Relaxed structures: amorphous Ge23Sb18Se59

A learned potential made each cell by melting and quenching, and DFT then relaxed it at 0 K.

A cell of the glass, with its volume free (Ge23Sb18Se59), relaxed in r2SCAN+rVV10:
100
Lattice="14.3677 0 0 0 14.3677 0 0 0 14.3677" pbc="T T T"
Ge 11.673 1.572 0.237
Se 9.753 3.01 0.241
Se 2.091 8.496 0.252
Se 2.508 0.891 0.63
Se 1.181 4.657 0.654
Ge 10.662 5.214 0.654
Se 5.905 8.926 1.414
Sb 6.332 13.136 1.384
Se 4.972 3.676 1.506
Ge 2.69 3.01 1.585
Ge 14.35 12.601 1.66
Se 12.465 11.206 1.914
Se 9.506 8.778 2.075
Sb 10.477 12.824 2.095
Se 14.233 0.354 2.748
Sb 11.723 1.024 2.84
Se 13.116 7.836 2.842
Se 1.774 11.441 2.765
Se 7.837 0.439 2.93
Ge 7.453 8.156 2.993
Se 3.568 6.987 3.235
Se 7.361 5.761 3.253
Sb 11.164 5.991 3.308
Se 6.675 11.344 3.315
Se 12.958 4.106 3.36
Sb 0.744 5.687 3.577
Se 4.076 0.055 3.672
Se 2.129 3.237 3.931
Sb 4.587 4.76 3.938
Ge 7.879 12.965 4.464
Sb 2.069 13.074 4.743
Se 9.504 3.779 4.776
Se 10.139 12.155 4.762
Sb 12.666 9.35 4.924
Se 7.254 8.87 5.285
Ge 11.741 14.127 5.512
Sb 1.183 8.682 5.569
Sb 4.569 8.244 5.726
Se 3.814 11.339 5.657
Ge 5.196 0.259 5.751
Sb 8.019 6.109 5.844
Se 6.046 2.497 5.9
Se 0.622 6.277 6.248
Se 12.991 2.67 6.523
Se 11.476 7.702 6.508
Se 6.92 13.249 6.596
Ge 10.657 3.104 6.677
Se 5.517 5.984 6.735
Se 9.745 0.849 6.771
Se 12.795 13.072 7.517
Se 3.708 0.296 7.612
Se 2.856 4.109 7.741
Ge 4.613 2.492 7.802
Se 0.902 9.944 7.92
Sb 3.379 11.157 8.205
Ge 7.747 4.527 8.336
Se 4.647 8.962 8.412
Ge 11.907 9.36 8.438
Se 10.181 4.324 8.632
Ge 10.889 13.965 8.553
Ge 13.165 2.28 8.89
Se 9.309 12.336 8.911
Se 0.804 1.091 9.306
Se 6.172 2.71 9.624
Ge 1.551 3.345 9.637
Se 9.817 8.863 9.669
Se 13.769 4.398 9.776
Sb 1.589 8.153 9.78
Se 7.574 6.163 10.124
Se 11.395 1.255 10.176
Se 13.377 7.996 10.391
Ge 5.002 4.839 10.521
Se 6.289 11.558 10.749
Se 12.457 11.575 10.815
Se 2.08 10.309 11.178
Ge 10.298 10.594 11.278
Se 3.242 14.132 11.403
Se 2.852 3.499 11.569
Sb 8.516 12.664 11.602
Ge 8.394 4.506 11.856
Sb 10.949 6.931 12.011
Se 5.119 8.045 12.15
Ge 13.578 9.867 12.319
Ge 5.047 12.912 12.255
Sb 13.441 14.135 12.296
Se 6.025 4.152 12.712
Ge 4.04 1.533 13.032
Ge 3.479 9.508 13.024
Se 6.421 0.28 13.146
Se 11.11 9.253 13.224
Sb 2.404 6.162 13.288
Se 13.563 2.192 13.373
Se 11.101 13.851 13.485
Se 12.585 5.753 13.685
Se 8.849 6.304 13.669
Se 0.634 12.565 13.765
Se 4.175 11.535 14.074
Sb 5.17 6.204 14.237
Se 8.158 11.813 14.327
Ge 8.002 9.282 14.363

A cell of the glass, with its volume free (Ge23Sb18Se59), relaxed in r2SCAN+rVV10:
100
Lattice="14.258 0 0 0 14.258 0 0 0 14.258" pbc="T T T"
Sb 7.98 12.288 0.02
Se 9.129 6.536 0.097
Ge 11.304 8.637 0.081
Se 1.569 6.74 0.172
Se 13.751 9.991 0.303
Se 5.086 1.178 0.589
Sb 2.152 12.357 0.814
Ge 3.028 5.096 1.278
Se 4.046 9.567 1.449
Sb 12.988 12.258 1.415
Se 12.367 6.861 1.527
Se 7.144 4.139 1.571
Sb 9.724 4.627 1.847
Sb 13.446 3.74 1.864
Se 8.675 0.661 1.993
Ge 6.641 1.931 2.218
Sb 5.792 7.762 2.192
Se 8.654 11.106 2.209
Sb 3.273 0.33 2.268
Sb 13.988 8.597 2.514
Se 1.713 3.595 2.597
Se 12.571 1.494 2.92
Se 0.769 12.164 3.057
Se 4.826 12.642 3.137
Se 4.064 6.084 3.184
Ge 8.829 13.077 3.534
Se 12.124 9.959 3.74
Se 9.074 7.27 3.764
Se 11.061 13.118 4.229
Se 5.688 2.006 4.41
Se 5.837 9.016 4.555
Se 9.329 2.767 4.754
Ge 11.737 2.624 4.87
Ge 5.57 13.946 4.939
Sb 11.26 7.932 5.085
Se 12.898 4.622 5.167
Sb 2.511 8.623 5.186
Ge 7.416 7.464 5.437
Se 7.642 12.999 5.592
Se 1.568 2.034 5.895
Se 6.503 5.272 5.936
Se 2.184 11.129 5.92
Se 0.23 7.665 6.038
Sb 0.086 14.201 6.146
Ge 8.373 3.914 6.649
Se 2.286 4.973 6.716
Ge 10.607 13.267 6.665
Se 12.123 1.285 6.839
Se 4.265 13.955 6.908
Ge 10.298 9.719 6.988
Se 12.602 11.707 7.011
Ge 0.078 3.664 7.099
Se 3.931 8.159 7.376
Sb 4.308 11.344 7.355
Se 8.046 8.503 7.466
Se 9.866 5.174 8.003
Se 7.264 2.358 8.081
Sb 3.596 3.185 8.333
Sb 14.251 9.081 8.262
Ge 2.632 6.538 8.506
Se 11.751 8.313 8.635
Se 0.498 14.103 8.724
Sb 7.69 6.196 9.159
Ge 13.033 12.544 9.198
Se 3.011 11.965 9.549
Se 11.18 14.054 9.704
Se 4.254 5.336 9.789
Se 0.779 7.074 9.836
Se 8.303 11.468 9.817
Ge 8.991 2.596 9.892
Se 1.447 3.029 9.914
Se 5.558 9.117 10.212
Ge 12.932 3.179 10.424
Sb 5.737 13.781 10.351
Ge 11.355 9.694 10.839
Se 13.603 11.001 10.831
Se 4.559 1.762 10.93
Se 9.033 7.723 10.86
Ge 9.551 13.06 11.105
Ge 7.636 9.638 11.223
Ge 4.125 10.711 11.234
Ge 2.119 1.013 11.307
Se 7.751 4.282 11.3
Se 7.973 0.61 11.496
Se 12.777 1.311 12.022
Ge 2.265 4.785 12.029
Se 13.486 4.779 12.244
Se 12.29 7.869 12.176
Se 2.332 9.593 12.272
Sb 10.137 5.105 12.439
Se 5.041 12.474 12.549
Se 10.412 12.408 13.189
Se 1.97 2.473 13.387
Se 5.349 6.943 13.377
Sb 4.66 4.417 13.522
Ge 13.807 2.799 13.584
Se 7.638 9.766 13.554
Ge 3.385 8.197 13.884
Se 0.159 13.602 13.957
Se 10.467 3.091 14.107

A cell of the glass, with its volume free (Ge23Sb18Se59), relaxed in r2SCAN+rVV10:
100
Lattice="14.323 0 0 0 14.323 0 0 0 14.323" pbc="T T T"
Se 7.012 3.913 0.007
Ge 7.903 6.102 0.298
Se 11.27 8.677 0.52
Se 3.063 3.873 0.632
Ge 0.909 10.057 0.592
Se 14.118 1.995 0.743
Se 2.795 14.242 0.731
Se 6.267 7.712 0.817
Se 8.582 13.858 0.907
Se 13.955 6.163 0.987
Se 13.978 12.178 1.042
Ge 11.51 12.923 1.111
Se 10.495 2.44 1.366
Ge 5.263 3.813 1.603
Se 9.585 5.768 1.904
Se 5.815 1.61 2.315
Sb 2.26 7.367 2.386
Se 0.373 9.069 2.843
Sb 2.827 11.311 2.949
Sb 13.17 0.709 3.02
Ge 8.83 12.701 3.032
Sb 12.254 3.467 3.099
Se 10.853 11.528 3.058
Sb 5.291 12.964 3.164
Se 5.288 5.521 3.29
Sb 9.614 7.977 3.282
Se 4.068 9.1 3.504
Se 1.368 1.037 3.656
Sb 8.262 2.583 3.663
Se 7.146 11.149 3.67
Se 11.908 7.198 4.229
Se 1.545 5.772 4.33
Se 9.06 0.225 4.548
Ge 4.764 2.019 4.608
Se 10.539 3.401 5.13
Ge 3.687 5.24 5.167
Se 8.342 6.825 5.349
Se 2.106 11.966 5.436
Se 4.913 14.048 5.482
Sb 13.867 11.258 5.58
Se 6.811 3.144 5.739
Se 13.005 13.756 5.865
Se 10.063 10.445 6.028
Sb 10.636 5.972 6.139
Sb 0.933 0.793 6.19
Sb 3.463 9.61 6.339
Se 13.881 3 6.364
Se 4.733 6.921 6.476
Se 3.341 3.259 6.562
Se 1.134 8.524 6.612
Sb 7.667 9.772 6.851
Ge 9.429 13.224 7.441
Ge 6.712 1.563 7.846
Se 7.115 12.188 7.955
Ge 10.653 9.959 8.287
Sb 0.173 10.356 8.308
Se 9.146 1.262 8.358
Se 12.501 8.575 8.362
Ge 0.096 3.133 8.671
Se 3.183 11.055 8.723
Se 8.853 8.578 8.904
Se 3.642 0.919 9.02
Ge 4.758 6.026 8.98
Sb 2.772 3.359 9.237
Se 6.495 3.529 9.385
Se 9.824 4.655 9.438
Se 13.635 5.299 9.402
Se 5.766 8.378 9.354
Se 2.235 7.149 9.511
Se 10.478 12.008 9.542
Se 0.159 13.457 9.7
Se 12.829 1.816 9.93
Ge 3.607 9.113 9.944
Ge 11.856 3.95 10.251
Ge 8.015 11.408 10.276
Ge 8.563 2.718 10.481
Ge 2.103 0.049 10.577
Se 7.668 13.636 11.511
Se 3.03 12.493 11.707
Se 5.074 5.804 11.933
Se 13.494 7.424 11.944
Se 1.51 1.932 12.019
Se 12.738 10.867 12.035
Sb 2.663 6.695 12.104
Se 3.181 9.247 12.299
Se 8.63 6.677 12.437
Sb 6.404 8.054 12.484
Se 11.529 0.106 12.629
Sb 13.894 13.101 12.65
Se 5.302 1.183 12.755
Se 11.582 4.129 12.76
Sb 14.115 5.148 12.937
Se 8.89 10.38 13.149
Ge 4.337 13.436 13.432
Ge 7.77 12.415 13.508
Ge 3.217 1.859 13.716
Ge 11.157 10.902 13.932
Ge 12.054 1.996 13.961
Ge 13.531 8.323 14.206
Se 5.603 11.598 14.211

A cell of the glass, with its volume free (Ge23Sb18Se59), relaxed in r2SCAN+rVV10:
100
Lattice="14.1847 0 0 0 14.1847 0 0 0 14.1847" pbc="T T T"
Se 6.947 0.075 0.184
Sb 11.736 10.337 0.175
Se 6.274 4.275 0.356
Sb 6.95 9.379 0.388
Sb 3.142 2.637 0.537
Se 14.032 8.864 0.581
Se 3.745 13.012 0.878
Se 12.891 5.114 0.975
Ge 1.491 13.475 1.289
Se 4.561 7.834 1.448
Se 11.184 13.496 1.395
Se 2.779 5.042 1.695
Ge 9.368 12.006 1.711
Se 1.25 1.591 1.965
Se 8.722 6.58 2.118
Ge 7.135 0.614 2.456
Se 9.057 2.215 2.573
Se 10.648 10.207 2.59
Sb 11.016 5.266 2.799
Ge 6.786 4.153 2.877
Ge 1.813 10.024 2.924
Ge 4.808 5.93 2.971
Se 5.259 1.988 3.059
Se 0.609 12.242 3.087
Se 7.698 12.631 3.344
Se 12.495 1.952 3.446
Sb 0.252 6.983 3.897
Se 11.856 7.303 4.109
Se 3.946 10.714 4.125
Ge 10.42 2.139 4.577
Sb 3.258 13.112 4.796
Sb 1.959 3.572 4.862
Sb 6.448 8.465 4.999
Sb 0.226 1.215 5.11
Se 0.511 9.289 5.051
Se 4.309 6.94 5.163
Se 12.507 12.409 5.27
Se 6.952 3.26 5.742
Se 5.717 13.601 5.76
Se 10.416 4.067 5.916
Se 9.542 0.385 5.983
Se 0.513 5.399 5.996
Se 9.954 9.852 6.008
Se 7.852 6.727 6.374
Ge 5.38 1.633 6.466
Se 6.075 10.347 6.795
Se 3.179 2.482 6.943
Ge 11.696 13.888 6.893
Sb 3.336 9.996 7.128
Sb 12.268 10.52 7.074
Se 2.279 12.391 7.111
Se 13.123 1.534 7.368
Ge 9.462 8.064 7.51
Sb 8.764 2.742 7.569
Se 11.425 6.9 8.079
Ge 8.28 11.223 8.155
Se 4.604 7.14 8.621
Se 6.138 1.586 8.735
Se 0.932 8.454 8.682
Se 11.264 12.444 8.7
Sb 5.465 4.404 8.753
Se 1.452 4.872 9.348
Se 8.056 5.069 9.343
Sb 5.007 13.018 9.349
Se 8.521 9.112 9.436
Ge 2.518 6.98 9.708
Se 3.759 10.666 9.799
Se 11.118 3.072 9.868
Ge 8.901 0.083 9.999
Se 2.176 1.302 10.084
Se 0.497 12.062 10.355
Se 7.337 12.323 10.496
Se 11.868 9.91 10.551
Sb 11.01 7.455 10.719
Ge 2.54 3.485 10.928
Ge 5.147 8.807 10.869
Ge 9.13 3.673 11.022
Sb 0.214 9.555 11.035
Sb 12.535 1.111 11.106
Se 4.797 4.143 11.251
Se 7.687 1.827 11.533
Se 13.327 6.447 11.603
Sb 3.829 0.13 11.716
Se 10.653 13.515 11.743
Se 2.981 7.824 11.884
Ge 2.108 12.288 12.176
Se 7.252 7.523 12.73
Se 1.448 3.768 12.998
Se 9.908 4.712 13.032
Se 5.31 10.659 12.974
Se 12.442 2.055 13.468
Se 0.256 13.115 13.509
Se 10.635 8.052 13.698
Se 8.84 11.199 13.685
Ge 10.451 0.735 13.805
Ge 8.314 2.059 13.935
Ge 4.173 6.06 13.884
Ge 12.79 7.093 13.853
Ge 3.049 10.754 14.068
Ge 8.058 5.793 14.157

A cell of the glass, with its volume free (Ge23Sb18Se59), relaxed in r2SCAN+rVV10:
100
Lattice="14.434 0 0 0 14.434 0 0 0 14.434" pbc="T T T"
Sb 2.042 5.843 0.021
Sb 4.265 2.019 0.057
Ge 11.12 0.59 0.28
Se 10.434 7.049 0.257
Ge 10.473 11.263 0.282
Se 2.541 0.108 0.404
Se 6.786 9.148 0.454
Se 13.645 8.953 0.61
Se 3.027 9.226 0.948
Se 12.187 12.727 1.075
Se 6.044 0.361 1.222
Se 7.427 4.299 1.491
Se 13.315 4.78 1.5
Ge 10.514 4.862 1.632
Ge 13.397 2.307 1.791
Sb 8.19 1.852 1.92
Se 10.033 10.055 2.244
Se 3.551 3.079 2.356
Ge 2.434 0.942 2.648
Se 11.258 1.674 2.592
Ge 14.244 8.714 2.909
Se 1.331 6.931 3.38
Sb 10.833 12.269 3.442
Se 0.261 1.246 3.464
Sb 5.815 1.197 3.731
Ge 13.715 5.772 3.698
Se 5.789 10.584 3.684
Se 12.282 7.707 3.839
Se 0.489 10.775 3.83
Se 7.994 7.609 4.085
Se 7.88 14.014 4.192
Se 3.491 14.065 4.233
Ge 7.186 11.933 4.989
Se 10.178 4.625 5.134
Se 4.111 7.592 5.061
Se 6.266 4.348 5.202
Ge 6.169 8.753 5.171
Se 13.54 4.183 5.316
Sb 12.774 11.029 5.283
Ge 8.148 5.738 5.533
Se 9.227 10.816 5.626
Se 13.438 13.501 5.819
Se 2.873 4.063 5.908
Ge 11.104 0.353 6.076
Sb 4.682 5.659 6.809
Se 8.547 2.057 7.008
Sb 0.775 7.411 7.149
Se 6.183 12.195 7.136
Se 12.362 2.1 7.515
Ge 10.317 3.782 7.491
Sb 0.874 4.497 7.497
Se 8.085 6.782 7.68
Sb 6.299 9.597 7.744
Sb 3.347 10.028 7.712
Ge 8.759 11.537 7.97
Se 0.286 10.824 8.09
Se 10.503 13.513 8.211
Se 1.342 0.275 8.448
Ge 13.748 13.212 8.382
Se 13.138 7.261 8.716
Ge 8.948 0.777 8.932
Se 5.745 3.342 8.904
Se 2.648 7.865 8.94
Sb 5.079 0.79 8.953
Se 10.75 9.939 9.211
Sb 8.274 4.877 9.524
Se 3.775 11.875 9.638
Sb 13.321 9.554 9.863
Ge 12.2 1.873 9.977
Se 2.357 4.662 9.96
Se 7.192 14.171 10.1
Se 13.209 3.909 10.643
Se 9.953 2.04 10.693
Se 6.371 6.22 10.752
Sb 1.27 0.411 11.02
Se 10.213 6.326 10.978
Ge 1.019 3.144 11.149
Se 12.98 14.428 11.123
Se 7.666 10.203 11.174
Sb 9.937 11.512 11.158
Se 4.082 1.077 11.283
Sb 4.96 3.922 11.354
Se 4.522 8.77 11.689
Ge 3.656 10.961 11.795
Se 7.167 2.698 12.376
Se 1.269 7.227 12.404
Se 1.337 11.09 12.439
Sb 8.395 6.966 12.784
Se 11.202 10.003 12.857
Ge 11.774 5.691 12.976
Ge 6.986 10.979 13.311
Se 4.963 12.244 13.334
Se 1.596 3.48 13.504
Ge 8.169 4.416 13.638
Se 10.474 3.618 13.801
Ge 1.235 9.146 13.815
Ge 4.742 8.309 14.008
Se 13.388 1.459 14.053
Se 8.577 12.624 14.064
Se 4.715 5.959 14.168

A cell of the glass, with its volume free (Ge23Sb18Se59), relaxed in r2SCAN+rVV10:
100
Lattice="14.4662 0 0 0 14.4662 0 0 0 14.4662" pbc="T T T"
Sb 4.561 1.175 0.055
Se 12.773 4.875 0.179
Se 2.151 4.667 0.326
Sb 2.779 13.463 0.548
Se 5.576 10.106 0.734
Se 10.987 12.862 0.73
Se 9.238 4.947 0.782
Se 7.291 13.445 0.836
Se 5.55 4.998 1.102
Sb 11.194 2.965 1.186
Ge 0.128 4.123 1.494
Sb 8.93 11.532 1.545
Sb 2.552 9.425 1.584
Se 0.269 8.179 1.913
Ge 5.066 12.349 1.879
Se 13.994 1.943 2.166
Ge 3.526 4.656 2.594
Se 3.279 2.125 2.744
Se 7.243 1.992 2.78
Sb 7.416 4.606 2.806
Ge 5.897 9.142 2.874
Se 12.574 10.797 2.896
Se 7.893 7.868 3.115
Se 3.918 7.845 3.249
Se 2.354 11.362 3.319
Se 0.165 5.292 3.519
Se 10.924 3.683 3.653
Ge 13.616 8.882 3.903
Ge 5.249 1.944 4.039
Se 10.314 13.641 4.143
Sb 11.591 7.149 4.236
Se 6.05 10.962 4.404
Sb 13.358 3.25 4.543
Ge 12.296 12.343 4.658
Se 14.249 13.671 4.746
Se 5.519 14.128 4.715
Sb 3.646 10.21 5.308
Ge 8.254 7.812 5.531
Se 5.268 3.71 5.633
Se 0.59 9.333 5.75
Se 10.361 8.934 5.776
Se 12.63 5.741 6.156
Ge 9.981 0.058 6.32
Se 8.444 1.865 6.326
Se 8.654 5.631 6.26
Se 2.3 1.08 6.418
Ge 4.163 14.088 6.626
Se 6.511 8.936 6.737
Se 1.201 4.292 6.81
Se 12.104 11.649 6.935
Se 12.075 1.094 7.006
Se 3.229 12.029 7.169
Sb 13.853 13.544 7.346
Sb 3.409 3.132 7.482
Ge 10.595 6.406 7.663
Sb 2.07 6.592 7.759
Sb 13.998 8.13 7.854
Se 9.12 13.314 8.177
Ge 7.633 0.762 8.28
Se 5.293 0.424 8.584
Se 10.465 4.143 8.788
Ge 5.975 8.102 8.933
Se 3.761 8.968 8.918
Se 5.881 5.726 9.183
Se 0.513 10.205 9.209
Sb 11.441 1.36 9.711
Se 13.952 2.261 9.749
Ge 9.105 8.031 9.678
Se 7.974 2.285 10.108
Se 1.932 5.719 10.232
Se 10.884 9.698 10.267
Se 12.568 13.438 10.4
Se 7.221 9.313 10.534
Se 2.052 14.082 10.709
Ge 11.029 4.978 10.896
Ge 4.209 5.733 10.899
Se 13.021 6.369 10.903
Ge 14.331 0.349 11.185
Ge 3.317 9.124 11.293
Sb 0.649 9.068 11.528
Se 8.755 13.261 11.597
Se 4.761 3.604 11.777
Ge 11.527 8.039 11.847
Se 4.274 11.222 11.788
Ge 7.557 0.784 11.908
Se 9.488 6.559 11.946
Se 11.18 2.993 12.217
Se 5.339 14.463 12.191
Ge 13.681 3.408 12.417
Se 4.51 7.434 12.536
Ge 2.432 12.527 12.575
Sb 2.598 2.66 12.941
Se 0.497 11.183 13.003
Sb 11.057 11.339 13.02
Ge 6.946 12.2 13.041
Sb 7.641 4.39 13.194
Se 14.012 1.045 13.422
Se 8.79 10.204 13.715
Se 12.282 9.059 13.825
Se 8.121 1.937 13.879
